Relaxed structures from a DFT study of the Ti vacancy at the coherent twin boundary through the cations on (111) in TiN (Fm-3m)

They can include metastable forms and reference structures, such as a clean host or a free molecule. Learned potentials proposed many of the starting structures, and made any amorphous part.

A guest at one site (N126Ti125), relaxed in r2SCAN:
251
Lattice="8.9782 0 0 -4.4891 7.7754 0 0 0 34.3876" pbc="T T T"
Ti 1.496 6.048 1.121
Ti 4.418 0.864 1.155
Ti 7.553 0.864 1.155
Ti 0.035 3.394 1.155
Ti 2.958 3.394 1.155
Ti 5.985 3.456 1.169
Ti -1.532 6.109 1.155
Ti 4.525 6.109 1.155
N 5.985 1.724 2.358
N -0.043 1.752 2.4
N 3.035 1.752 2.4
N -1.493 4.322 2.358
N 1.496 4.32 2.361
N 4.486 4.322 2.358
N -2.993 6.862 2.4
N 0 6.911 2.361
N 2.992 6.911 2.361
Ti 0.041 0.024 3.512
Ti 2.952 0.024 3.512
Ti 1.496 2.545 3.512
Ti 5.985 0.006 3.57
Ti 4.527 2.614 3.616
Ti 7.444 2.614 3.616
Ti 5.985 5.139 3.616
Ti -0.005 5.181 3.57
Ti 2.998 5.181 3.57
N 1.496 0.864 4.806
N 4.484 0.857 4.809
N 7.487 0.857 4.809
N 0.008 3.454 4.809
N 2.984 3.454 4.809
N 5.985 3.456 4.85
N 1.496 6.048 4.807
N -1.493 6.055 4.809
N 4.486 6.055 4.809
Ti 0 1.728 6.03
Ti 2.993 1.728 6.03
Ti 5.985 1.747 6.033
Ti -1.513 4.31 6.033
Ti 1.496 4.322 6.033
Ti 4.506 4.31 6.033
Ti -2.993 6.911 6.03
Ti 0.002 6.91 6.033
Ti 2.99 6.91 6.033
N 0.002 0.001 7.218
N 2.991 0.001 7.218
N 5.985 0 7.22
N -1.491 2.589 7.227
N 1.496 2.59 7.218
N 4.483 2.589 7.227
N -2.993 5.19 7.227
N 0 5.183 7.22
N 2.993 5.183 7.22
Ti 1.496 0.864 8.514
Ti 4.489 0.861 8.516
Ti 7.482 0.861 8.516
Ti 0.003 3.457 8.516
Ti 2.99 3.457 8.516
Ti 5.985 3.456 8.527
Ti -1.494 6.049 8.516
Ti 1.496 6.048 8.521
Ti 4.487 6.049 8.516
N 0 0 9.812
N 2.993 0 9.812
N 5.985 0 9.812
N -1.495 2.591 9.813
N 1.496 2.592 9.812
N 4.487 2.591 9.813
N -2.993 5.186 9.813
N 0 5.184 9.812
N 2.992 5.184 9.812
Ti -0.001 1.729 11
Ti 2.994 1.729 11
Ti 5.985 1.728 11.002
Ti -1.496 4.32 11.002
Ti 1.496 4.32 11.003
Ti 4.489 4.32 11.002
Ti -2.993 6.91 11
Ti 0 6.911 11.003
Ti 2.992 6.911 11.003
N 1.496 0.864 12.221
N 4.489 0.864 12.223
N 7.482 0.864 12.223
N 0 3.455 12.223
N 2.993 3.455 12.223
N 5.985 3.456 12.223
N -1.497 6.048 12.223
N 1.496 6.048 12.222
N 4.49 6.048 12.223
Ti 0.001 0 13.462
Ti 2.992 0 13.462
Ti -1.496 2.592 13.463
Ti 1.496 2.591 13.462
Ti 4.489 2.592 13.463
Ti -2.993 5.184 13.463
Ti 0.001 5.184 13.462
Ti 2.991 5.184 13.462
Ti 1.496 7.774 13.462
N 0 1.728 14.677
N 2.993 1.728 14.677
N 5.985 1.728 14.677
N -1.496 4.32 14.677
N 1.496 4.32 14.678
N 4.489 4.32 14.677
N -2.993 6.911 14.677
N 0 6.911 14.678
N 2.993 6.911 14.678
Ti 1.496 0.864 15.894
Ti 4.489 0.864 15.894
Ti 7.482 0.864 15.894
Ti 0 3.456 15.894
Ti 2.993 3.456 15.894
Ti 5.985 3.456 15.895
Ti -1.496 6.047 15.894
Ti 1.496 6.048 15.896
Ti 4.489 6.047 15.894
N 0 0 17.12
N 2.992 0 17.12
N 5.985 0 17.12
N -1.496 2.592 17.12
N 1.496 2.591 17.12
N 4.489 2.592 17.12
N -2.993 5.184 17.12
N 0 5.184 17.12
N 2.993 5.184 17.12
Ti 0 1.728 18.347
Ti 2.993 1.728 18.347
Ti 5.985 1.727 18.346
Ti -1.496 4.32 18.346
Ti 1.496 4.32 18.346
Ti 4.489 4.32 18.346
Ti -2.993 6.911 18.347
Ti 0 6.911 18.346
Ti 2.993 6.911 18.346
N 1.496 0.864 19.564
N 4.489 0.864 19.563
N 7.482 0.864 19.563
N 0 3.456 19.563
N 2.993 3.456 19.563
N 5.985 3.456 19.563
N -1.496 6.048 19.563
N 1.496 6.048 19.564
N 4.489 6.048 19.563
Ti 0 0 20.779
Ti 2.993 0 20.779
Ti 5.985 0.001 20.778
Ti -1.496 2.592 20.779
Ti 1.496 2.592 20.779
Ti 4.489 2.592 20.779
Ti -2.993 5.184 20.779
Ti -0.001 5.183 20.778
Ti 2.994 5.183 20.778
N 0 1.728 22.019
N 2.993 1.728 22.019
N 5.985 1.728 22.018
N -1.496 4.32 22.018
N 1.496 4.32 22.018
N 4.489 4.32 22.018
N -2.993 6.912 22.019
N 0 6.911 22.018
N 2.992 6.911 22.018
Ti 1.496 0.864 23.239
Ti 4.489 0.864 23.239
Ti 7.482 0.864 23.239
Ti 0 3.456 23.239
Ti 2.993 3.456 23.239
Ti 5.985 3.456 23.236
Ti -1.496 6.047 23.239
Ti 1.496 6.048 23.238
Ti 4.489 6.047 23.239
N 0 0 24.43
N 2.993 0 24.43
N 5.985 0 24.428
N -1.497 2.592 24.428
N 1.496 2.592 24.43
N 4.49 2.592 24.428
N -2.993 5.183 24.428
N 0 5.184 24.428
N 2.993 5.184 24.428
Ti 0.001 1.727 25.725
Ti 2.991 1.727 25.725
Ti 5.985 1.726 25.726
Ti -1.495 4.32 25.726
Ti 1.496 4.32 25.722
Ti 4.488 4.32 25.726
Ti -2.993 6.913 25.725
Ti 0.001 6.911 25.722
Ti 2.992 6.911 25.722
N -0.001 0 27.022
N 2.993 0 27.022
N 5.985 0.001 27.019
N -1.496 2.592 27.017
N 1.496 2.593 27.022
N 4.489 2.592 27.017
N -2.993 5.184 27.017
N -0.001 5.183 27.019
N 2.993 5.183 27.019
Ti 1.496 0.864 28.212
Ti 4.488 0.868 28.209
Ti 7.483 0.868 28.209
Ti -0.003 3.453 28.209
Ti 2.996 3.453 28.209
Ti 5.985 3.456 28.206
Ti -1.5 6.046 28.209
Ti 1.496 6.048 28.205
Ti 4.493 6.046 28.209
N 0.003 1.726 29.433
N 2.99 1.726 29.433
N 5.985 1.728 29.429
N -1.497 4.32 29.429
N 1.496 4.313 29.423
N 4.489 4.32 29.429
N -2.993 6.914 29.433
N -0.005 6.915 29.423
N 2.998 6.915 29.423
Ti -1.497 2.592 30.673
Ti 1.496 2.596 30.675
Ti 4.49 2.592 30.673
Ti -2.993 5.183 30.673
Ti 0.008 5.188 30.661
Ti 2.985 5.188 30.661
Ti -1.493 7.773 30.675
Ti 1.496 7.767 30.661
Ti 4.485 7.773 30.675
N 1.496 6.048 31.848
N 1.496 0.864 31.888
N 4.483 0.87 31.886
N 7.488 0.87 31.886
N -0.002 3.448 31.886
N 2.995 3.448 31.886
N 5.985 3.456 31.89
N -1.504 6.05 31.886
N 4.497 6.05 31.886
Ti 5.985 1.717 33.096
Ti -1.487 4.325 33.096
Ti 1.496 4.348 33.052
Ti 4.48 4.325 33.096
Ti 0.025 6.897 33.052
Ti 2.968 6.897 33.052
Ti 0.037 1.707 33.163
Ti 2.956 1.707 33.163
Ti -2.993 6.954 33.163
N 5.985 0.001 34.318
N -1.496 2.592 34.322
N 1.496 2.649 34.281
N 4.489 2.592 34.322
N -2.993 5.184 34.322
N -0.001 5.183 34.318
N 2.993 5.183 34.318
N -1.447 7.747 34.281
N 4.44 7.747 34.281
